Relaxed surfaces of Ta2O5 (C2)

Miller indices refer to the conventional cell with roughly a = 6.1 Å, b = 5.2 Å, c = 5.8 Å, beta = 118.8°. A slab's termination, or an adsorbate's site, needn't be the most stable one. Unless it was free, the lattice is the bulk crystal's, which may come from another functional.

A (100) slab (40 O and 16 Ta atoms), relaxed in r2SCAN with the first 22 atoms held:
56
Lattice="5.1295 0 0 0 11.5356 0 0 0 25.5237" pbc="T T F"
O 0.131 0.699 11.036
O 0.131 6.467 11.036
Ta 0.01 4.584 11.119
Ta 0.01 10.352 11.119
Ta 2.574 2.543 11.749
Ta 2.574 8.311 11.749
O 2.696 0.661 11.832
O 2.696 6.428 11.832
O 0.884 3.21 12.363
O 0.884 8.978 12.363
O 3.801 4.276 12.762
O 3.801 10.044 12.762
O 0.884 5.343 13.16
O 0.884 11.111 13.16
O 2.696 2.125 13.692
O 2.696 7.892 13.692
Ta 2.574 0.242 13.775
Ta 2.574 6.01 13.775
Ta 0.01 3.969 14.405
Ta 0.01 9.737 14.405
O 0.131 2.086 14.488
O 0.131 7.854 14.488
O 1.894 1.668 7.546
O 3.065 4.33 7.526
O 4.258 8.202 7.803
O 1.584 7.57 7.979
O 4.568 1.671 8.253
Ta 3.061 2.845 8.404
O 2.217 10.764 8.367
Ta 2.733 8.947 8.646
Ta 0.874 0.723 8.937
Ta 0.11 7.056 9.119
O 0.291 5.042 9.216
O 5.066 10.614 9.201
O 1.686 2.349 9.941
O 3.487 7.588 9.946
O 1.158 8.62 10.119
O 3.737 3.447 10.392
O 3.308 9.799 10.567
O 3.308 4.522 14.956
O 3.737 10.873 15.132
O 1.158 5.701 15.404
O 1.686 0.436 15.583
O 3.487 6.733 15.578
O 5.066 3.707 16.322
O 0.291 9.279 16.308
Ta 0.11 7.265 16.405
Ta 0.874 2.062 16.586
Ta 2.733 5.374 16.878
Ta 3.061 11.476 17.119
O 2.217 3.557 17.157
O 4.568 1.114 17.271
O 1.584 6.75 17.545
O 4.258 6.119 17.721
O 1.894 1.118 17.977
O 3.065 9.991 17.997
